Relaxed structures from a DFT study of an adlayer of atomic F on Al-terminated Al3Ti(110)

They can include metastable forms and reference structures, such as a clean host or a free molecule. Learned potentials proposed many of the starting structures, and made any amorphous part.

A slab (Al66F24Ti18), relaxed in rev-vdW-DF2 with the first 48 atoms held:
108
Lattice="10.842 0 0 -2.7105 12.9145 0 0 0 22.5" pbc="T T F"
Al 1.355 2.152 6
Al 4.066 2.152 6
Al 6.776 2.152 6
Al 9.487 2.152 6
Al -1.355 6.457 6
Al 1.355 6.457 6
Al 4.066 6.457 6
Al 6.776 6.457 6
Al -1.355 10.762 6
Al 1.355 10.762 6
Al 4.066 10.762 6
Al 6.776 10.762 6
Al 0 0 7.355
Ti 2.711 0 7.355
Al 5.421 0 7.355
Ti 8.132 0 7.355
Ti 0 4.305 7.355
Al 2.71 4.305 7.355
Ti 5.421 4.305 7.355
Al 8.132 4.305 7.355
Al 0 8.61 7.355
Ti 2.711 8.61 7.355
Al 5.421 8.61 7.355
Ti 8.131 8.61 7.355
Al 1.355 2.152 8.71
Al 4.066 2.152 8.71
Al 6.776 2.152 8.71
Al 9.487 2.152 8.71
Al -1.355 6.457 8.71
Al 1.355 6.457 8.71
Al 4.066 6.457 8.71
Al 6.776 6.457 8.71
Al -1.355 10.762 8.71
Al 1.355 10.762 8.71
Al 4.066 10.762 8.71
Al 6.776 10.762 8.71
Ti 0 0 10.066
Al 2.711 0 10.066
Ti 5.421 0 10.066
Al 8.132 0 10.066
Al 0 4.305 10.066
Ti 2.71 4.305 10.066
Al 5.421 4.305 10.066
Ti 8.132 4.305 10.066
Ti 0 8.61 10.066
Al 2.711 8.61 10.066
Ti 5.421 8.61 10.066
Al 8.131 8.61 10.066
Al 1.34 6.447 11.334
Al 1.372 2.143 11.442
Al 6.795 2.199 11.43
Al 6.749 6.47 11.418
Al 9.453 6.455 11.418
Al 4.083 2.134 11.467
Al 4.069 6.468 11.455
Al 1.314 10.741 11.461
Al -1.381 10.763 11.493
Al 4.04 10.789 11.489
Al 6.777 10.788 11.474
Al 9.488 2.15 11.58
Ti 5.482 4.348 12.603
Al 0.041 0.021 12.688
Al 5.315 0.029 12.73
Ti 8.157 0.008 12.749
Ti -0.032 4.386 12.72
Al 2.66 4.411 12.725
Al 0.031 8.434 12.718
Ti 2.694 8.493 12.721
Ti 8.047 8.548 12.703
Al 5.312 8.72 12.718
Al 8.138 4.412 12.796
Ti 0.005 12.881 12.804
F 6.562 0.494 13.99
F 3.913 4.173 14.035
F -1.179 8.687 14.048
Al 1.287 6.392 14.145
Al 6.629 10.758 14.177
F 0.666 2.97 14.39
F 7.187 7.685 14.4
F 2.037 9.704 14.469
Al 9.589 2.735 14.684
Al 6.507 3.026 14.667
Al 6.788 5.932 14.725
Al -1.183 11.4 14.712
F 5.99 12.339 14.691
Al 3.732 7.108 14.801
Al 1.176 1.214 14.917
Al 3.79 1.249 14.896
Al 3.938 9.781 14.915
Al 1.474 11.454 14.873
Al -1.016 5.477 14.995
F 8.128 10.547 15.183
F 7.957 2.252 15.375
F 5.173 2.202 15.545
F 5.254 6.509 15.524
F 5.607 10.05 15.547
F 2.582 5.991 15.566
F 3.241 11.258 15.615
F 10.344 1.43 15.663
F 8.325 6.083 15.747
F 0.101 6.668 15.698
F 6.5 4.396 15.849
F 0.088 10.595 15.767
F 2.482 2.021 15.938
F 9.809 3.992 16.046
F -1.521 12.63 16.024
F 3.649 8.46 16.105
F 1.443 12.842 16.108

A slab (Al66F26Ti18), relaxed in rev-vdW-DF2 with the first 48 atoms held:
110
Lattice="10.842 0 0 -2.7105 12.9145 0 0 0 22.5" pbc="T T F"
Al 1.355 2.152 6
Al 4.066 2.152 6
Al 6.776 2.152 6
Al 9.487 2.152 6
Al -1.355 6.457 6
Al 1.355 6.457 6
Al 4.066 6.457 6
Al 6.776 6.457 6
Al -1.355 10.762 6
Al 1.355 10.762 6
Al 4.066 10.762 6
Al 6.776 10.762 6
Al 0 0 7.355
Ti 2.711 0 7.355
Al 5.421 0 7.355
Ti 8.132 0 7.355
Ti 0 4.305 7.355
Al 2.71 4.305 7.355
Ti 5.421 4.305 7.355
Al 8.132 4.305 7.355
Al 0 8.61 7.355
Ti 2.711 8.61 7.355
Al 5.421 8.61 7.355
Ti 8.131 8.61 7.355
Al 1.355 2.152 8.71
Al 4.066 2.152 8.71
Al 6.776 2.152 8.71
Al 9.487 2.152 8.71
Al -1.355 6.457 8.71
Al 1.355 6.457 8.71
Al 4.066 6.457 8.71
Al 6.776 6.457 8.71
Al -1.355 10.762 8.71
Al 1.355 10.762 8.71
Al 4.066 10.762 8.71
Al 6.776 10.762 8.71
Ti 0 0 10.066
Al 2.711 0 10.066
Ti 5.421 0 10.066
Al 8.132 0 10.066
Al 0 4.305 10.066
Ti 2.71 4.305 10.066
Al 5.421 4.305 10.066
Ti 8.132 4.305 10.066
Ti 0 8.61 10.066
Al 2.711 8.61 10.066
Ti 5.421 8.61 10.066
Al 8.131 8.61 10.066
Al 1.405 2.211 11.429
Al 9.48 2.163 11.377
Al 9.443 6.432 11.442
Al 1.369 6.456 11.403
Al 6.779 6.46 11.38
Al 1.347 10.748 11.377
Al 4.073 10.737 11.389
Al -1.38 10.76 11.369
Al 6.714 2.161 11.45
Al 4.099 6.509 11.478
Al 6.76 10.777 11.497
Al 4.068 2.149 11.683
Ti -0.018 12.821 12.624
Ti 0.084 4.324 12.659
Ti 5.453 4.397 12.727
Al -0.089 8.585 12.704
Ti 8.15 8.629 12.718
Al 10.718 0.333 12.819
Al 8.021 4.324 12.775
Al 5.498 8.545 12.769
Ti 2.653 8.645 12.758
Al 2.656 12.566 12.78
Ti 5.432 12.851 12.761
Al 2.773 4.512 12.873
F 1.237 0.539 14.073
F 9.252 3.545 14.129
Al 6.937 6.627 14.139
F 7.601 1.411 14.237
F -0.235 5.765 14.275
F 2.231 7.312 14.337
F 4.221 9.246 14.296
F -0.446 11.241 14.28
F 8.066 10.167 14.423
Al 4.058 1.482 14.487
F 1.572 9.68 14.451
Al 4.37 11.054 14.504
Al 1.227 3.044 14.731
Al -1.212 7.332 14.934
Al 6.324 3.319 15.028
Al 1.356 11.334 15.04
Al 6.832 11.901 15.017
Al 9.054 1.947 15.087
Al 4.6 5.393 15.059
Al 1.48 5.936 15.137
F 2.716 2.356 15.448
F 5.636 6.81 15.532
F 5.414 1.854 15.633
F 8.32 6.302 15.587
Al -1.398 10.408 15.565
F 3.694 0.043 15.719
F -0.119 2.248 15.702
F 3.03 11.223 15.777
F 5.702 10.774 15.868
F 1.079 4.405 16.019
F 3.125 5.807 16.029
F 9.082 0.451 16.111
F 7.851 2.941 16.055
F 0.332 7.047 16.054
F -1.569 8.777 16.185
F 8.348 11.645 16.208
F 5.453 4.333 16.331
F 0.182 10.653 16.407

A slab (Al66F26Ti18), relaxed in rev-vdW-DF2 with the first 48 atoms held:
110
Lattice="10.842 0 0 -2.7105 12.9145 0 0 0 22.5" pbc="T T F"
Al 1.355 2.152 6
Al 4.066 2.152 6
Al 6.776 2.152 6
Al 9.487 2.152 6
Al -1.355 6.457 6
Al 1.355 6.457 6
Al 4.066 6.457 6
Al 6.776 6.457 6
Al -1.355 10.762 6
Al 1.355 10.762 6
Al 4.066 10.762 6
Al 6.776 10.762 6
Al 0 0 7.355
Ti 2.711 0 7.355
Al 5.421 0 7.355
Ti 8.132 0 7.355
Ti 0 4.305 7.355
Al 2.71 4.305 7.355
Ti 5.421 4.305 7.355
Al 8.132 4.305 7.355
Al 0 8.61 7.355
Ti 2.711 8.61 7.355
Al 5.421 8.61 7.355
Ti 8.131 8.61 7.355
Al 1.355 2.152 8.71
Al 4.066 2.152 8.71
Al 6.776 2.152 8.71
Al 9.487 2.152 8.71
Al -1.355 6.457 8.71
Al 1.355 6.457 8.71
Al 4.066 6.457 8.71
Al 6.776 6.457 8.71
Al -1.355 10.762 8.71
Al 1.355 10.762 8.71
Al 4.066 10.762 8.71
Al 6.776 10.762 8.71
Ti 0 0 10.066
Al 2.711 0 10.066
Ti 5.421 0 10.066
Al 8.132 0 10.066
Al 0 4.305 10.066
Ti 2.71 4.305 10.066
Al 5.421 4.305 10.066
Ti 8.132 4.305 10.066
Ti 0 8.61 10.066
Al 2.711 8.61 10.066
Ti 5.421 8.61 10.066
Al 8.131 8.61 10.066
Al 1.405 2.213 11.41
Al 9.486 2.158 11.383
Al 9.442 6.435 11.442
Al 1.365 6.451 11.399
Al 6.778 6.456 11.382
Al 4.065 10.736 11.39
Al -1.387 10.77 11.392
Al 1.342 10.757 11.381
Al 6.717 2.157 11.452
Al 4.092 6.504 11.478
Al 6.752 10.767 11.489
Al 4.068 2.156 11.673
Ti -0.013 12.85 12.633
Ti 0.075 4.318 12.658
Ti 5.45 4.395 12.73
Al -0.102 8.621 12.716
Ti 2.649 8.636 12.749
Ti 8.143 8.628 12.722
Al 10.74 0.314 12.816
Al 8.02 4.304 12.782
Al 5.489 8.535 12.763
Al 2.657 12.587 12.776
Ti 5.432 12.846 12.756
Al 2.757 4.494 12.868
F 1.273 0.798 14.134
Al 6.922 6.62 14.137
F 7.653 1.413 14.241
F 9.246 3.527 14.158
F -0.259 5.75 14.251
F 2.16 7.314 14.322
F 4.177 9.239 14.302
F -0.52 11.369 14.305
F 1.481 9.7 14.399
F 8.034 10.17 14.434
Al 4.102 1.497 14.496
Al 4.362 11.045 14.491
Al 1.237 2.893 14.672
Al -1.23 7.33 14.938
Al 6.305 3.361 15.043
Al 4.569 5.407 15.05
Al 1.332 11.36 15.013
Al 6.832 11.895 15.012
Al 1.449 5.895 15.107
Al 9.026 1.98 15.173
F 2.784 2.398 15.449
F 5.61 6.821 15.521
F 5.454 1.861 15.646
F 8.3 6.299 15.589
Al -1.415 10.409 15.554
F 3.72 0.063 15.733
F -0.137 2.236 15.729
F 3.002 11.198 15.744
F 1.08 4.347 15.942
F 5.684 10.774 15.857
F 3.091 5.818 16.009
F 0.296 7.005 16.047
F 9.065 0.445 16.123
F 7.823 2.967 16.1
F -1.58 8.78 16.188
F 8.333 11.642 16.219
F 5.419 4.355 16.34
F 0.173 10.654 16.375

A slab (Al66F26Ti18), relaxed in rev-vdW-DF2 with the first 48 atoms held:
110
Lattice="10.842 0 0 -2.7105 12.9145 0 0 0 22.5" pbc="T T F"
Al 1.355 2.152 6
Al 4.066 2.152 6
Al 6.776 2.152 6
Al 9.487 2.152 6
Al -1.355 6.457 6
Al 1.355 6.457 6
Al 4.066 6.457 6
Al 6.776 6.457 6
Al -1.355 10.762 6
Al 1.355 10.762 6
Al 4.066 10.762 6
Al 6.776 10.762 6
Al 0 0 7.355
Ti 2.711 0 7.355
Al 5.421 0 7.355
Ti 8.132 0 7.355
Ti 0 4.305 7.355
Al 2.71 4.305 7.355
Ti 5.421 4.305 7.355
Al 8.132 4.305 7.355
Al 0 8.61 7.355
Ti 2.711 8.61 7.355
Al 5.421 8.61 7.355
Ti 8.131 8.61 7.355
Al 1.355 2.152 8.71
Al 4.066 2.152 8.71
Al 6.776 2.152 8.71
Al 9.487 2.152 8.71
Al -1.355 6.457 8.71
Al 1.355 6.457 8.71
Al 4.066 6.457 8.71
Al 6.776 6.457 8.71
Al -1.355 10.762 8.71
Al 1.355 10.762 8.71
Al 4.066 10.762 8.71
Al 6.776 10.762 8.71
Ti 0 0 10.066
Al 2.711 0 10.066
Ti 5.421 0 10.066
Al 8.132 0 10.066
Al 0 4.305 10.066
Ti 2.71 4.305 10.066
Al 5.421 4.305 10.066
Ti 8.132 4.305 10.066
Ti 0 8.61 10.066
Al 2.711 8.61 10.066
Ti 5.421 8.61 10.066
Al 8.131 8.61 10.066
Al 1.397 2.224 11.433
Al 9.479 2.16 11.377
Al 6.772 6.441 11.394
Al 9.434 6.432 11.442
Al 1.363 6.463 11.405
Al -1.37 10.781 11.381
Al 1.355 10.778 11.395
Al 4.06 10.757 11.397
Al 4.052 2.145 11.476
Al 6.709 2.137 11.465
Al 4.094 6.503 11.489
Al 6.762 10.777 11.48
Ti 0.076 4.323 12.659
Al -0.098 8.601 12.709
Ti 8.142 8.63 12.711
Ti -0.001 12.863 12.678
Al 10.72 0.327 12.817
Ti 5.427 4.348 12.766
Al 8.006 4.273 12.779
Ti 2.64 8.645 12.753
Al 5.492 8.574 12.762
Al 2.654 12.648 12.808
Ti 5.435 12.854 12.767
Al 2.752 4.53 12.862
F 1.248 0.569 14.063
Al 4.228 2.035 14.131
F 9.258 3.513 14.146
Al 6.916 6.633 14.129
F 7.646 1.389 14.269
F -0.273 5.753 14.264
F 4.245 9.24 14.271
F -0.442 11.245 14.297
F 2.209 7.343 14.353
F 1.618 9.744 14.409
F 8.056 10.173 14.407
Al 4.378 11.053 14.514
Al 1.24 3.021 14.71
Al -1.233 7.315 14.926
Al 6.869 11.874 15.019
Al 9.075 1.934 15.13
Al 6.373 3.378 15.106
Al 4.601 5.408 15.067
Al 1.469 5.927 15.107
Al 1.363 11.346 15.142
F 2.785 2.388 15.313
F 5.612 6.853 15.512
F 5.403 1.915 15.57
F 8.286 6.276 15.558
Al -1.388 10.368 15.551
F -0.087 2.224 15.704
F 3.075 11.193 15.796
F 0.97 12.866 15.79
F 5.722 10.756 15.855
F 1.081 4.39 15.991
F 3.117 5.802 16.016
F 0.308 7.028 16.037
F 9.12 0.425 16.122
F 7.886 2.935 16.106
F -1.634 8.735 16.164
F 8.367 11.609 16.211
F 5.51 4.405 16.373
F 0.181 10.509 16.409

A slab (Al66F26Ti18), relaxed in rev-vdW-DF2 with the first 48 atoms held:
110
Lattice="10.842 0 0 -2.7105 12.9145 0 0 0 22.5" pbc="T T F"
Al 1.355 2.152 6
Al 4.066 2.152 6
Al 6.776 2.152 6
Al 9.487 2.152 6
Al -1.355 6.457 6
Al 1.355 6.457 6
Al 4.066 6.457 6
Al 6.776 6.457 6
Al -1.355 10.762 6
Al 1.355 10.762 6
Al 4.066 10.762 6
Al 6.776 10.762 6
Al 0 0 7.355
Ti 2.711 0 7.355
Al 5.421 0 7.355
Ti 8.132 0 7.355
Ti 0 4.305 7.355
Al 2.71 4.305 7.355
Ti 5.421 4.305 7.355
Al 8.132 4.305 7.355
Al 0 8.61 7.355
Ti 2.711 8.61 7.355
Al 5.421 8.61 7.355
Ti 8.131 8.61 7.355
Al 1.355 2.152 8.71
Al 4.066 2.152 8.71
Al 6.776 2.152 8.71
Al 9.487 2.152 8.71
Al -1.355 6.457 8.71
Al 1.355 6.457 8.71
Al 4.066 6.457 8.71
Al 6.776 6.457 8.71
Al -1.355 10.762 8.71
Al 1.355 10.762 8.71
Al 4.066 10.762 8.71
Al 6.776 10.762 8.71
Ti 0 0 10.066
Al 2.711 0 10.066
Ti 5.421 0 10.066
Al 8.132 0 10.066
Al 0 4.305 10.066
Ti 2.71 4.305 10.066
Al 5.421 4.305 10.066
Ti 8.132 4.305 10.066
Ti 0 8.61 10.066
Al 2.711 8.61 10.066
Ti 5.421 8.61 10.066
Al 8.131 8.61 10.066
Al 1.382 2.238 11.401
Al 4.027 2.155 11.431
Al 6.747 2.152 11.395
Al 9.467 2.175 11.374
Al 6.822 6.422 11.385
Al 1.364 6.469 11.409
Al 4.1 6.51 11.414
Al 4.058 10.744 11.421
Al -1.364 10.785 11.389
Al 9.484 6.457 11.459
Al 1.378 10.772 11.516
Al 6.755 10.792 11.495
Ti 2.702 0.032 12.658
Ti 0.07 4.33 12.663
Ti 5.43 4.407 12.71
Ti 2.688 8.547 12.726
Al 5.545 8.48 12.722
Ti 8.188 8.607 12.707
Al 7.998 4.224 12.802
Al -0.032 8.843 12.8
Al 2.658 12.821 12.777
Ti 5.405 12.91 12.763
Al 10.701 0.399 12.851
Al 2.718 4.603 12.858
F 1.274 0.994 14.143
F 4.988 2.738 14.125
Al 6.973 6.583 14.124
F 9.293 3.543 14.167
F -0.23 5.778 14.241
F 4.362 9.075 14.173
F 7.84 10.076 14.308
Al 4.339 10.968 14.307
F -0.738 11.595 14.315
F 7.514 1.58 14.39
F 2.106 7.57 14.459
Al 1.239 11.178 14.648
Al 1.346 2.884 14.708
Al 4.182 1.194 14.902
Al -1.272 7.276 14.941
Al 4.616 5.476 15.042
Al 6.8 11.851 15.018
Al 9.143 1.935 15.116
Al 1.491 5.995 15.097
Al 6.454 3.103 15.22
Al -1.468 10.196 15.247
F 2.854 10.729 15.386
F 8.3 6.16 15.546
F 2.855 2.277 15.581
F 5.715 6.803 15.568
F -0.071 2.305 15.771
F 5.562 10.77 15.78
F 1.224 4.399 15.911
F 0.252 10.201 15.888
F 1.099 12.62 15.874
F 5.56 1.652 16.039
F 3.158 5.957 15.995
F 9.13 0.414 16.114
F 0.257 7.004 16.064
F -1.762 8.684 16.145
F 8.306 11.429 16.108
F 7.993 2.939 16.215
F 5.412 4.239 16.221
